Relaxed structures from a DFT study of interstitial H in amorphous In-Ga oxide (In:Ga = 3:1)

They can include metastable forms and reference structures, such as a clean host or a free molecule. Learned potentials proposed many of the starting structures, and made any amorphous part.

A periodic cell (Ga18HIn54O108, charge +1), relaxed in r2SCAN:
181
Lattice="13.2593 0 0 0 13.2593 0 0 0 13.2593" pbc="T T T"
In 4.875 10.356 0.05
O 9.795 12.435 0.121
In 4.375 1.293 0.329
O 2.093 2.328 0.291
Ga 5.459 4.54 0.373
O 1.425 7.73 0.362
In 8.466 10.652 0.478
O 0.216 13.23 0.535
In 3.489 6.99 0.579
O 0.238 4.74 0.787
O 11.438 6.838 0.845
Ga 1.951 4.036 0.917
O 7.27 4.118 0.907
O 5.41 6.279 0.899
In 11.597 11.424 0.859
Ga 1.539 11.925 1.043
O 10.278 9.735 1.113
O 10.151 4.498 1.19
O 8.747 6.747 1.226
H 1.177 8.22 1.163
O 3.122 13.114 1.208
In 6.856 7.645 1.299
O 4.805 3.118 1.395
O 5.962 0.549 1.546
O 11.715 2.072 1.533
O 0.18 10.573 1.47
O 8.683 1.153 1.837
O 4.63 10.569 2.048
In 6.934 2.33 2.107
Ga 8.461 5.038 2.109
In 12.059 5.179 2.313
In 10.373 8.044 2.32
O 7.821 11.275 2.347
In 12.911 0.647 2.479
O 2.592 4.635 2.544
O 3.178 7.462 2.592
In 10.187 2.486 2.849
In 5.878 12.083 2.796
O 11.258 12.493 2.771
Ga 2.856 0.244 2.983
O 6.225 8.453 3.033
O 1.292 12.456 2.956
O 8.451 3.546 3.243
O 0.247 6.494 3.202
In 8.988 12.759 3.151
Ga 2.031 6.203 3.36
In 4.054 3.342 3.497
In 4.17 9.063 3.522
O 2.52 1.924 3.553
O 10.749 6.361 3.6
In 0.148 10.481 3.593
O 7.686 5.939 3.744
O 11.704 9.077 3.702
O 11.636 3.749 3.756
O 6.062 2.493 3.959
O 4.295 12.981 3.984
O 8.854 8.313 4.211
O 1.987 9.572 4.169
O 5.067 4.965 4.342
O 9.921 1.071 4.419
O 7.051 12.871 4.404
O 12.661 1.118 4.483
Ga 7.016 7.637 4.501
In 6.964 4.196 4.922
In 12.424 7.026 4.922
In 10.168 9.763 4.923
Ga 11.34 12.983 4.895
O 9.629 11.763 4.974
Ga 12.595 2.921 5.065
O 4.669 10.381 5.062
O 2.429 6.176 5.152
In 9.35 6.193 5.234
O 12.586 11.584 5.172
O 1.1 3.308 5.296
O 5.193 7.73 5.269
Ga 4.262 6.157 5.445
In 5.845 1.073 5.5
Ga 2.315 1.967 5.617
In 3.449 11.943 5.618
O 4.131 2.367 5.697
O 2.024 0.203 5.927
Ga 1.681 9.112 5.927
O 8.82 4.131 5.978
O 13.2 8.592 6.025
In 9.479 2.078 6.175
O 12.931 5.385 6.194
In 7.795 11.971 6.179
O 7.54 6.807 6.276
O 10.832 6.996 6.439
O 11.448 2.918 6.523
O 7.702 0.812 6.72
In 1.587 4.815 6.73
O 1.919 10.882 6.709
O 5.082 12.766 6.745
O 11.338 0.078 6.806
In 5.173 9.352 6.797
O 7.232 10.028 6.759
In 0.395 12.53 6.803
O 6.417 3.303 6.86
O 10.328 9.843 6.948
O 3.029 8.487 7.044
O 4.035 5.373 7.104
O 2.366 2.896 7.534
In 4.478 3.377 7.612
In 11.451 4.991 7.569
In 11.819 8.553 7.784
Ga 7.129 6.947 8.072
In 10.89 11.666 8.056
In 7.949 3.772 8.233
O 8.769 11.928 8.197
O 9.541 2.049 8.303
O 5.502 7.879 8.322
O 12.927 11.291 8.329
In 11.709 1.662 8.368
In 3.45 6.922 8.446
In 8.593 9.743 8.401
O 0.358 0.728 8.509
O 9.595 4.966 8.518
O 4.41 10.549 8.488
Ga 4.668 12.411 8.479
O 1.678 5.8 8.567
In 2.126 9.999 8.64
O 0.443 8.726 8.669
In 8.094 0.66 8.92
O 12.261 3.596 8.978
O 6.814 5.402 9.042
O 11.728 6.692 9.096
O 8.484 7.734 9.132
O 3.069 12.958 9.142
In 2.168 1.617 9.242
O 10.672 9.754 9.389
O 6.006 13.237 9.521
O 4.271 2.605 9.569
In 0.46 7.026 9.738
O 7.203 2.501 9.83
O 11.22 13.099 9.75
O 2.944 8.474 9.993
O 7.036 9.958 9.955
O 4.127 5.829 10.1
In 9.892 6.186 10.102
In 5.008 9.053 10.19
In 13.21 12.304 10.169
O 1.574 10.857 10.473
Ga 5.523 1.638 10.583
Ga 5.885 5.803 10.598
O 1.64 3.011 10.695
In 12.994 3.932 10.813
In 6.723 11.76 10.925
O 8.345 13.118 10.887
In 2.893 4.544 10.994
O 6.21 7.512 11.125
O 1.282 0.299 11.213
In 3.007 12.289 11.243
O 0.957 5.651 11.261
In 8.01 8.534 11.305
O 4.754 10.931 11.286
In 10.157 12.212 11.315
In 11.238 9.283 11.355
O 13.119 8.262 11.542
O 4.185 0.702 11.634
O 8.743 5.305 11.721
O 9.949 7.588 11.735
O 9.238 10.261 11.7
In 7.751 3.448 11.815
O 5.807 4.422 11.806
In 1.868 9.252 11.91
O 11.998 11.229 11.883
O 12.552 2.25 11.971
O 11.453 5.04 11.952
O 6.419 1.798 12.32
O 9.261 2.167 12.399
Ga 0.792 1.386 12.623
O 3.853 8.624 12.63
In 13.07 6.478 12.851
Ga 9.996 6.01 13.038
O 2.501 11.012 12.995
O 6.838 11.912 12.98
In 8.016 0.52 13.106
In 10.992 3.01 13.072
O 3.199 5.003 13.065
O 6.977 9.175 13.196

A periodic cell (Ga18HIn54O108, charge +1), relaxed in HSE06:
181
Lattice="13.2593 0 0 0 13.2593 0 0 0 13.2593" pbc="T T T"
In 4.734 10.314 0.064
O 9.845 12.434 0.094
In 4.354 1.305 0.338
O 2.089 2.34 0.286
Ga 5.517 4.556 0.375
O 1.383 7.717 0.379
In 8.458 10.678 0.477
O 0.214 13.237 0.532
In 3.449 6.968 0.618
O 0.225 4.751 0.82
O 11.423 6.853 0.843
Ga 1.934 4.042 0.921
O 7.283 4.112 0.932
O 5.397 6.297 0.872
In 11.576 11.383 0.854
Ga 1.523 11.939 1.044
O 10.155 4.517 1.205
O 8.726 6.746 1.226
H 1.12 8.209 1.167
O 10.237 9.743 1.154
O 3.105 13.12 1.209
In 6.848 7.659 1.277
O 4.801 3.148 1.363
O 11.678 2.055 1.537
O 0.163 10.592 1.481
O 5.882 0.587 1.596
O 8.669 1.137 1.827
In 6.937 2.316 2.1
Ga 8.472 5.036 2.118
O 4.652 10.547 2.054
In 12.047 5.192 2.329
In 10.366 8.043 2.328
O 7.81 11.297 2.34
In 12.865 0.615 2.457
O 2.598 4.636 2.54
O 3.166 7.452 2.621
In 5.876 12.096 2.767
O 11.231 12.478 2.763
In 10.184 2.479 2.865
O 1.279 12.477 2.945
Ga 2.851 0.243 2.987
O 6.211 8.408 3.028
In 8.987 12.755 3.148
O 8.455 3.529 3.237
O 0.245 6.467 3.246
Ga 2.028 6.182 3.387
In 4.083 3.356 3.465
In 4.175 9.046 3.532
O 2.587 1.93 3.576
O 10.75 6.373 3.61
In 0.137 10.474 3.591
O 11.643 3.741 3.747
O 11.689 9.088 3.705
O 7.7 5.919 3.761
O 6.066 2.489 3.954
O 4.279 12.935 3.981
O 8.847 8.313 4.211
O 1.957 9.564 4.172
O 9.906 1.065 4.429
O 12.634 1.111 4.446
O 5.076 4.945 4.363
O 7.04 12.848 4.401
Ga 7.016 7.614 4.496
In 6.976 4.176 4.922
In 12.423 7.003 4.947
In 10.157 9.755 4.921
Ga 11.34 12.973 4.893
O 9.629 11.753 4.964
Ga 12.595 2.899 5.051
O 4.615 10.348 5.08
O 2.446 6.124 5.17
In 9.347 6.195 5.237
O 12.605 11.592 5.157
O 1.092 3.28 5.317
O 5.196 7.716 5.274
In 5.828 1.031 5.466
Ga 4.275 6.138 5.466
Ga 2.345 1.968 5.618
In 3.44 11.939 5.63
O 4.166 2.33 5.738
O 2.021 0.205 5.92
Ga 1.671 9.12 5.931
O 8.837 4.133 5.958
O 13.2 8.564 6.039
In 9.469 2.095 6.167
O 12.934 5.382 6.237
In 7.816 11.983 6.171
O 7.553 6.825 6.278
O 10.83 6.975 6.437
O 11.451 2.901 6.511
O 7.681 0.817 6.709
In 1.583 4.8 6.745
O 1.92 10.88 6.724
O 5.061 12.758 6.746
O 11.385 0.051 6.804
In 5.172 9.355 6.794
O 7.22 10.064 6.775
In 0.4 12.533 6.798
O 6.438 3.374 6.871
O 10.338 9.837 6.94
O 4.063 5.38 7.132
O 3.011 8.488 7.056
O 2.387 2.917 7.529
In 4.5 3.376 7.607
In 11.443 4.965 7.576
In 11.808 8.537 7.77
Ga 7.123 6.963 8.065
In 10.919 11.652 8.056
In 7.946 3.785 8.242
O 8.806 11.939 8.16
In 11.721 1.645 8.343
O 9.555 2.024 8.274
O 5.502 7.895 8.31
O 12.952 11.307 8.331
In 8.59 9.773 8.396
O 0.38 0.741 8.509
O 9.597 4.951 8.524
In 3.45 6.929 8.452
O 4.42 10.555 8.494
Ga 4.679 12.416 8.486
O 1.677 5.823 8.567
In 2.109 9.98 8.643
O 0.414 8.729 8.688
In 8.109 0.655 8.902
O 12.241 3.574 8.98
O 6.846 5.437 9.069
O 11.694 6.694 9.091
O 8.473 7.768 9.117
In 2.197 1.634 9.226
O 3.092 12.973 9.164
O 10.666 9.764 9.375
O 4.312 2.533 9.517
O 6.029 13.218 9.533
In 0.418 7.013 9.718
O 7.234 2.502 9.815
O 11.252 13.076 9.75
O 2.972 8.492 9.989
O 7.055 10.002 9.966
O 4.126 5.811 10.091
In 9.836 6.225 10.067
In 5.027 9.101 10.146
In 13.236 12.316 10.158
O 1.594 10.858 10.473
Ga 5.542 1.62 10.583
O 1.653 3.043 10.65
Ga 5.877 5.835 10.602
In 12.977 3.906 10.804
O 8.396 13.109 10.844
In 2.819 4.625 11
In 6.737 11.784 10.966
O 6.201 7.556 11.097
O 1.292 0.293 11.225
O 0.895 5.648 11.239
In 3.017 12.297 11.241
In 8 8.57 11.313
In 11.244 9.267 11.321
O 4.774 10.928 11.334
In 10.183 12.177 11.297
O 13.118 8.249 11.536
O 4.218 0.686 11.66
O 8.77 5.299 11.705
O 9.937 7.591 11.71
O 9.257 10.25 11.713
In 7.768 3.454 11.776
O 5.852 4.461 11.814
In 1.842 9.242 11.897
O 12.005 11.188 11.876
O 12.571 2.265 11.997
O 11.471 5.015 11.998
O 6.464 1.806 12.298
O 9.292 2.214 12.392
Ga 0.797 1.38 12.632
O 3.775 8.589 12.662
In 13.053 6.462 12.858
Ga 9.996 6.009 13.031
O 2.488 11.005 12.998
O 6.938 12.009 12.981
In 8.111 0.557 13.056
In 11.014 3.038 13.091
O 3.12 5.041 13.052
O 6.975 9.198 13.196

A periodic cell (Ga18HIn54O108, charge -1), relaxed in r2SCAN:
181
Lattice="13.2593 0 0 0 13.2593 0 0 0 13.2593" pbc="T T T"
O 3.223 4.675 0.001
O 1.588 7.754 0.133
In 4.942 10.492 0.065
O 9.787 12.435 0.103
In 4.634 1.156 0.335
In 3.5 7.015 0.336
Ga 5.293 4.442 0.413
In 8.492 10.611 0.489
O 0.091 13.172 0.581
O 1.401 2.247 0.695
O 0.186 4.841 0.732
O 5.354 6.219 0.829
O 11.41 6.871 0.789
O 7.2 4.081 0.941
Ga 1.819 4.002 1.029
In 11.608 11.639 0.956
O 10.138 4.527 1.137
O 10.334 9.775 1.075
Ga 1.472 11.905 1.055
O 3.179 13.155 1.114
O 8.723 6.734 1.237
In 6.799 7.566 1.244
O 11.786 2.108 1.459
O 4.814 2.967 1.49
O 0.106 10.59 1.473
O 6.152 0.469 1.6
O 8.741 1.125 1.909
Ga 8.458 5.005 2.094
O 4.633 10.63 2.07
In 6.996 2.322 2.221
In 12.012 5.232 2.253
In 10.384 8.083 2.277
In 0.312 1.278 2.373
O 7.847 11.236 2.382
O 3.262 7.438 2.459
O 2.411 4.593 2.676
In 10.294 2.415 2.836
Ga 2.96 0.183 2.917
In 5.932 12.033 2.915
O 1.383 12.439 2.905
O 11.109 12.423 2.898
O 6.209 8.437 2.97
O 0.187 6.575 3.122
O 8.557 3.538 3.241
Ga 1.988 6.331 3.22
O 2.351 1.852 3.275
In 8.985 12.725 3.267
In 4.143 9.064 3.464
In 3.911 3.269 3.561
O 10.698 6.385 3.56
In 0.154 10.473 3.558
O 11.696 3.789 3.696
O 7.645 5.905 3.743
O 11.657 9.083 3.74
O 6.083 2.514 4.04
O 4.328 13.016 4.013
O 1.987 9.537 4.147
O 12.748 1.295 4.299
O 4.988 4.957 4.257
O 8.8 8.29 4.252
O 9.992 1.07 4.447
Ga 6.984 7.624 4.454
O 7.029 12.924 4.482
Ga 11.565 13.108 4.685
In 12.392 7.048 4.872
In 10.084 9.793 4.907
In 6.88 4.249 4.974
O 2.344 6.391 5.037
O 4.682 10.38 5.044
Ga 12.66 3.082 5.073
O 12.679 11.644 5.116
O 9.479 11.724 5.108
In 9.32 6.19 5.218
O 5.189 7.737 5.225
O 1.21 3.293 5.342
Ga 4.172 6.209 5.279
In 5.833 1.184 5.643
O 4.045 2.409 5.628
In 3.47 11.955 5.631
Ga 1.692 9.077 5.908
O 2.042 0.221 5.979
Ga 2.313 2 6.027
O 8.755 4.087 6.007
O 12.908 5.283 6.033
O 13.213 8.548 6.033
In 9.518 2.061 6.172
O 7.495 6.736 6.27
In 7.698 11.975 6.256
O 10.836 6.937 6.418
O 11.473 2.94 6.495
O 11.469 0.116 6.709
In 1.611 4.939 6.651
O 1.934 10.866 6.693
O 7.698 0.847 6.788
In 5.158 9.326 6.811
O 7.199 10.012 6.837
In 0.417 12.514 6.821
O 5.081 12.784 6.792
O 6.31 3.324 6.908
O 3.855 5.393 6.908
O 10.336 9.823 6.938
O 3.046 8.484 7.03
In 11.488 5.013 7.548
O 2.379 2.959 7.686
In 11.828 8.588 7.792
In 4.468 3.613 7.864
In 10.864 11.722 7.935
Ga 7.131 6.931 8.078
In 7.977 3.736 8.21
O 8.757 11.923 8.237
In 11.775 1.674 8.349
O 9.595 2.022 8.298
O 5.483 7.822 8.32
O 12.88 11.286 8.297
In 3.475 6.889 8.42
In 8.619 9.724 8.442
O 0.42 0.739 8.541
O 9.649 4.903 8.535
O 1.615 5.913 8.494
O 4.4 10.533 8.494
Ga 4.654 12.4 8.536
In 2.187 9.983 8.642
O 0.454 8.784 8.659
O 12.357 3.615 8.928
In 8.131 0.668 8.965
O 6.888 5.359 9.026
O 11.733 6.708 9.05
O 8.496 7.701 9.123
O 3.035 12.906 9.182
In 2.216 1.631 9.412
O 4.335 2.281 9.435
O 10.654 9.771 9.389
O 6.055 13.162 9.544
O 4.238 5.21 9.578
O 11.205 13.104 9.678
In 0.439 7.102 9.754
O 7.228 2.492 9.858
O 2.954 8.384 9.957
O 6.992 9.859 9.986
In 9.954 6.091 10.143
In 13.192 12.257 10.145
In 4.951 9.018 10.344
Ga 5.809 5.654 10.516
O 1.588 10.819 10.486
Ga 5.557 1.545 10.583
O 1.732 3.113 10.832
In 13.011 3.943 10.806
In 6.802 11.685 10.924
O 8.352 13.119 10.93
In 2.849 4.818 11.141
O 6.141 7.359 11.064
O 1.239 0.303 11.227
O 0.841 5.697 11.246
In 7.968 8.415 11.287
O 4.771 11.031 11.262
In 10.168 12.213 11.281
In 2.986 12.292 11.287
In 11.17 9.323 11.389
O 13.013 8.318 11.511
H 3.531 6.491 11.631
O 4.138 0.738 11.652
O 8.659 5.327 11.741
O 9.915 7.574 11.718
O 9.181 10.273 11.666
O 12.412 2.19 11.802
O 5.725 4.344 11.821
O 11.331 4.983 11.841
O 11.996 11.287 11.836
In 7.699 3.458 11.893
In 1.852 9.268 11.988
O 6.434 1.704 12.331
O 9.208 2.176 12.467
O 4.042 8.79 12.536
Ga 0.551 1.304 12.607
In 13.167 6.672 12.925
In 10.969 3.044 13.025
Ga 9.973 6.011 13.022
O 2.47 11.046 13.019
O 6.822 11.849 12.997
In 8.05 0.492 13.195
O 7.048 9.1 13.164

A periodic cell (Ga18HIn54O108, charge -1), relaxed in HSE06:
181
Lattice="13.2593 0 0 0 13.2593 0 0 0 13.2593" pbc="T T T"
O 1.592 7.762 0.102
In 5.05 10.428 0.058
O 9.799 12.435 0.082
In 4.654 1.161 0.349
In 3.498 7.026 0.342
Ga 5.315 4.452 0.43
In 8.505 10.618 0.487
O 0.068 13.182 0.58
O 1.372 2.269 0.673
O 0.197 4.878 0.743
O 5.353 6.236 0.822
O 11.427 6.888 0.762
Ga 1.816 4.011 1.023
O 7.206 4.086 0.974
In 11.586 11.654 0.978
Ga 1.436 11.906 1.046
O 10.166 4.559 1.107
O 10.317 9.8 1.128
O 3.186 13.174 1.097
O 8.732 6.736 1.245
In 6.817 7.552 1.254
O 11.786 2.124 1.454
O 4.818 2.977 1.495
O 0.065 10.606 1.491
O 6.173 0.501 1.605
O 8.756 1.109 1.92
O 4.683 10.61 2.045
Ga 8.492 5.002 2.097
In 7.046 2.336 2.245
In 12.015 5.239 2.247
In 10.453 8.085 2.251
In 0.318 1.293 2.356
O 7.838 11.264 2.356
O 3.241 7.449 2.462
O 2.412 4.597 2.669
Ga 2.948 0.187 2.892
In 10.335 2.384 2.86
In 5.931 12.057 2.882
O 1.376 12.448 2.877
O 11.09 12.443 2.902
O 6.192 8.392 2.972
O 0.181 6.566 3.148
O 2.335 1.857 3.227
O 8.639 3.536 3.216
Ga 1.985 6.326 3.231
In 8.979 12.717 3.275
In 4.142 9.068 3.448
In 3.907 3.27 3.534
O 10.695 6.404 3.545
In 0.141 10.468 3.56
O 11.726 3.799 3.686
O 7.642 5.874 3.757
O 11.636 9.091 3.753
O 4.304 12.971 3.977
O 6.167 2.528 4.066
O 1.952 9.529 4.148
O 12.726 1.311 4.262
O 4.972 4.943 4.284
O 8.752 8.264 4.336
O 9.986 1.056 4.47
Ga 6.955 7.589 4.464
O 7.006 12.901 4.485
Ga 11.58 13.112 4.679
In 12.388 7.012 4.891
In 10.053 9.761 4.913
In 6.845 4.268 5.033
O 2.345 6.354 5.044
Ga 12.662 3.08 5.074
O 4.621 10.351 5.055
O 9.449 11.683 5.086
O 12.706 11.662 5.099
In 9.296 6.204 5.205
O 5.179 7.727 5.237
Ga 4.166 6.199 5.303
O 1.202 3.269 5.394
O 4.047 2.353 5.506
In 5.828 1.169 5.621
In 3.455 11.958 5.62
Ga 1.674 9.087 5.912
O 2.034 0.217 5.98
Ga 2.348 1.991 6.027
O 8.723 4.068 6.024
O 13.203 8.516 6.039
O 12.915 5.273 6.065
In 9.492 2.074 6.165
In 7.709 11.977 6.249
O 7.457 6.666 6.283
O 10.823 6.889 6.403
O 11.458 2.932 6.48
O 11.499 0.089 6.708
In 1.619 4.93 6.662
O 1.93 10.866 6.701
O 7.674 0.84 6.783
In 5.139 9.331 6.81
In 0.418 12.517 6.825
O 5.03 12.808 6.785
O 3.853 5.4 6.938
O 10.348 9.812 6.932
O 7.172 10.041 6.855
O 6.271 3.347 6.956
O 3.025 8.486 7.035
In 11.469 4.989 7.544
O 2.465 2.94 7.678
In 11.823 8.572 7.781
In 10.881 11.709 7.945
In 4.489 3.67 7.973
Ga 7.115 6.928 8.085
In 7.963 3.744 8.222
O 8.78 11.925 8.21
In 11.773 1.658 8.328
O 9.596 1.998 8.273
O 5.473 7.834 8.316
O 12.895 11.3 8.307
In 3.462 6.906 8.428
In 8.61 9.735 8.426
O 0.427 0.757 8.535
O 1.617 5.918 8.491
O 4.394 10.543 8.492
Ga 4.644 12.408 8.53
O 9.642 4.889 8.55
In 2.172 9.973 8.64
O 0.44 8.774 8.66
O 12.333 3.598 8.921
In 8.136 0.664 8.951
O 11.717 6.704 9.031
O 6.875 5.367 9.05
O 8.477 7.723 9.102
O 3.056 12.937 9.22
In 2.221 1.637 9.41
O 10.644 9.772 9.37
O 4.334 2.328 9.519
O 6.055 13.168 9.532
O 4.233 5.247 9.615
In 0.414 7.087 9.738
O 11.216 13.093 9.677
O 7.249 2.487 9.855
O 2.977 8.402 9.952
O 7.012 9.891 9.996
In 9.959 6.072 10.148
In 13.201 12.256 10.15
In 4.963 9.044 10.313
Ga 5.812 5.685 10.548
O 1.609 10.821 10.474
Ga 5.566 1.531 10.6
O 1.722 3.134 10.794
In 12.998 3.933 10.787
In 6.789 11.714 10.919
O 8.367 13.103 10.904
O 6.152 7.401 11.052
O 1.235 0.301 11.232
In 2.827 4.829 11.155
O 0.818 5.69 11.227
In 7.98 8.44 11.274
In 11.186 9.314 11.345
O 4.786 11.017 11.284
In 10.173 12.195 11.269
In 2.992 12.291 11.313
O 13.007 8.304 11.491
H 3.512 6.503 11.636
O 4.186 0.693 11.681
O 8.67 5.313 11.739
O 9.909 7.569 11.692
O 9.212 10.248 11.686
O 12.407 2.208 11.81
O 5.76 4.373 11.845
O 11.328 4.979 11.816
O 11.993 11.273 11.802
In 7.706 3.454 11.881
In 1.877 9.279 11.98
O 6.455 1.708 12.329
O 9.204 2.187 12.488
Ga 0.532 1.301 12.603
O 4.037 8.798 12.552
In 13.181 6.678 12.908
In 10.964 3.051 13.026
Ga 9.981 6.013 13.01
O 2.407 11.061 13.005
O 6.856 11.853 12.984
In 8.07 0.499 13.202
O 7.053 9.102 13.184
O 3.22 4.68 13.257

A periodic cell (Ga18HIn54O108, charge +1), relaxed in r2SCAN:
181
Lattice="13.2593 0 0 0 13.2593 0 0 0 13.2593" pbc="T T T"
In 4.974 10.392 0.042
O 9.743 12.449 0.109
O 1.509 7.877 0.236
In 4.417 1.296 0.318
O 2.004 2.308 0.356
Ga 5.368 4.561 0.377
In 8.481 10.631 0.474
O 0.194 13.151 0.548
In 3.425 7.083 0.555
O 0.236 4.783 0.767
O 11.45 6.836 0.826
In 11.57 11.493 0.82
Ga 1.931 4.039 0.93
O 7.216 4.147 0.929
O 5.341 6.307 0.875
Ga 1.643 11.991 1.031
O 10.334 9.74 1.06
O 10.14 4.491 1.206
O 8.75 6.753 1.232
H 0.449 9.575 1.158
O 3.158 13.162 1.249
In 6.831 7.61 1.287
O 4.778 3.105 1.407
O 6.025 0.538 1.52
O 11.713 2.056 1.52
O 0.221 10.465 1.493
O 8.693 1.161 1.862
O 4.646 10.588 2.042
In 6.936 2.351 2.117
Ga 8.448 5.045 2.108
In 12.058 5.189 2.296
In 10.372 8.049 2.298
O 7.848 11.28 2.341
In 12.917 0.651 2.486
O 2.557 4.62 2.57
O 3.227 7.445 2.619
O 11.315 12.447 2.73
In 10.19 2.504 2.843
In 5.894 12.083 2.809
O 1.293 12.394 2.919
Ga 2.849 0.24 3.031
O 6.236 8.456 3.023
O 8.447 3.553 3.249
O 0.241 6.491 3.206
In 8.998 12.768 3.163
Ga 2.032 6.227 3.348
In 4.025 3.337 3.511
In 4.188 9.07 3.516
O 2.483 1.911 3.579
O 10.753 6.377 3.596
O 11.648 3.755 3.747
O 7.676 5.939 3.749
O 11.681 9.13 3.67
In 0.145 10.455 3.725
O 6.047 2.489 3.961
O 4.304 12.975 3.997
O 8.849 8.313 4.198
O 2.014 9.598 4.193
O 9.947 1.076 4.421
O 5.049 4.958 4.352
O 7.061 12.872 4.411
O 12.669 1.122 4.486
Ga 7.01 7.636 4.5
In 6.952 4.199 4.924
In 12.431 7.01 4.925
In 10.141 9.761 4.921
O 9.647 11.778 4.977
Ga 11.345 13.013 4.952
Ga 12.597 2.932 5.066
O 4.693 10.374 5.07
O 2.409 6.204 5.154
In 9.347 6.197 5.231
O 12.593 11.629 5.223
O 1.096 3.318 5.316
O 5.199 7.726 5.274
Ga 4.242 6.167 5.436
In 5.846 1.08 5.514
In 3.464 11.924 5.635
Ga 2.301 1.967 5.65
O 4.119 2.365 5.697
O 2.026 0.188 5.911
O 13.189 8.651 5.943
Ga 1.7 9.086 5.946
O 8.814 4.132 5.974
In 9.482 2.087 6.183
O 12.938 5.404 6.227
In 7.799 11.973 6.192
O 7.546 6.814 6.282
O 10.835 7.016 6.421
O 11.451 2.925 6.526
O 7.711 0.813 6.72
In 1.594 4.825 6.75
O 1.923 10.871 6.723
O 11.318 0.099 6.842
In 5.183 9.343 6.816
O 7.243 10.027 6.761
O 5.086 12.771 6.754
O 6.412 3.287 6.856
O 10.33 9.855 6.942
In 0.428 12.534 6.858
O 3.045 8.47 7.047
O 4 5.363 7.094
O 2.354 2.885 7.541
In 4.471 3.375 7.608
In 11.449 4.99 7.585
In 11.812 8.552 7.768
Ga 7.127 6.943 8.083
In 10.889 11.665 8.071
In 7.939 3.767 8.24
O 8.762 11.928 8.214
O 9.534 2.056 8.314
O 5.498 7.872 8.341
In 11.706 1.672 8.392
In 8.592 9.734 8.411
O 12.929 11.29 8.359
O 0.359 0.736 8.531
O 9.582 4.968 8.512
In 3.45 6.913 8.457
O 4.397 10.546 8.485
Ga 4.652 12.405 8.486
O 1.675 5.79 8.607
O 0.466 8.685 8.583
In 2.131 9.993 8.653
In 8.081 0.669 8.925
O 12.251 3.6 9.004
O 6.789 5.386 9.03
O 11.707 6.692 9.082
O 8.492 7.722 9.132
O 3.045 12.954 9.137
In 2.17 1.633 9.273
O 10.668 9.767 9.383
O 4.262 2.575 9.541
O 5.993 13.239 9.517
In 0.426 7.035 9.748
O 7.188 2.502 9.841
O 11.217 13.097 9.765
O 2.935 8.46 9.993
O 7.024 9.928 9.962
O 4.121 5.819 10.108
In 9.901 6.141 10.13
In 13.202 12.295 10.2
In 4.994 9.018 10.264
O 1.57 10.836 10.494
Ga 5.507 1.635 10.575
Ga 5.88 5.77 10.604
O 1.619 3.02 10.73
In 12.958 3.941 10.858
In 6.725 11.745 10.896
O 8.314 13.127 10.896
In 2.825 4.602 11.012
O 6.228 7.471 11.125
O 1.27 0.284 11.242
In 3.008 12.284 11.234
O 0.9 5.662 11.279
In 8.014 8.501 11.3
O 4.753 10.965 11.258
In 10.124 12.22 11.305
In 11.205 9.283 11.36
O 13.047 8.275 11.491
O 4.142 0.728 11.629
O 8.687 5.319 11.737
O 9.935 7.574 11.737
O 9.226 10.265 11.682
In 7.715 3.453 11.848
O 5.773 4.398 11.818
O 11.353 4.965 11.928
In 1.932 9.226 11.91
O 11.975 11.246 11.914
O 12.509 2.211 11.963
O 6.385 1.78 12.322
O 9.203 2.156 12.439
Ga 0.754 1.382 12.631
O 4.005 8.673 12.562
In 13.2 6.622 12.937
Ga 10.01 5.997 13.03
O 2.52 11.028 13.007
O 6.807 11.859 12.97
In 7.961 0.504 13.143
In 10.951 2.999 13.061
O 3.197 4.994 13.085
O 7.024 9.146 13.2
